Relaxed crystal structures

Mg6Ag3Cd (P21/m), relaxed in r2SCAN:
{"group": "P2_1/m", "cell": {"a": 8.319, "b": 4.749, "c": 10.086, "beta": 105.07}, "sites": [["Mg", "2e", 0.0417, 0.25, 0.4062], ["Mg", "2e", 0.2345, 0.25, 0.9867], ["Mg", "2e", 0.3484, 0.25, 0.2969], ["Mg", "2e", 0.4318, 0.25, 0.5982], ["Mg", "2e", 0.6726, 0.25, 0.2106], ["Mg", "2e", 0.8648, 0.25, 0.8075], ["Ag", "2e", 0.1411, 0.25, 0.6966], ["Ag", "2e", 0.7407, 0.25, 0.5134], ["Ag", "2e", 0.9612, 0.25, 0.1081], ["Cd", "2e", 0.5527, 0.25, 0.8989]]}

Mg14Ag13 (Pm-3m), relaxed in r2SCAN:
{"group": "Pm-3m", "cell": {"a": 9.934}, "sites": [["Mg", "1a", 0, 0, 0], ["Mg", "8g", 0.1726, 0.1726, 0.1726], ["Mg", "12j", 0.5, 0.1655, 0.1655], ["Mg", "6f", 0.1668, 0.5, 0.5], ["Mg", "1b", 0.5, 0.5, 0.5], ["Ag", "6e", 0.3257, 0, 0], ["Ag", "12i", 0, 0.3348, 0.3348], ["Ag", "8g", 0.3354, 0.3354, 0.3354]]}

Mg3Ag2 (R-3m), relaxed in r2SCAN:
{"group": "R-3m", "cell": {"a": 4.718, "c": 29.048}, "sites": [["Mg", "3a", 0, 0, 0], ["Mg", "6c", 0, 0, 0.1029], ["Ag", "6c", 0, 0, 0.1986], ["Mg", "6c", 0, 0, 0.295], ["Ag", "6c", 0, 0, 0.3965], ["Mg", "3b", 0, 0, 0.5]]}

BaMg6Ag4 (P-6m2), relaxed in r2SCAN:
{"group": "P-6m2", "cell": {"a": 7.949, "c": 4.58}, "sites": [["Ba", "1a", 0, 0, 0], ["Mg", "3j", 0.5332, 0.4668, 0], ["Mg", "3k", 0.2053, 0.7947, 0.5], ["Ag", "1c", "1/3", "2/3", 0], ["Ag", "3k", 0.7912, 0.2088, 0.5]]}
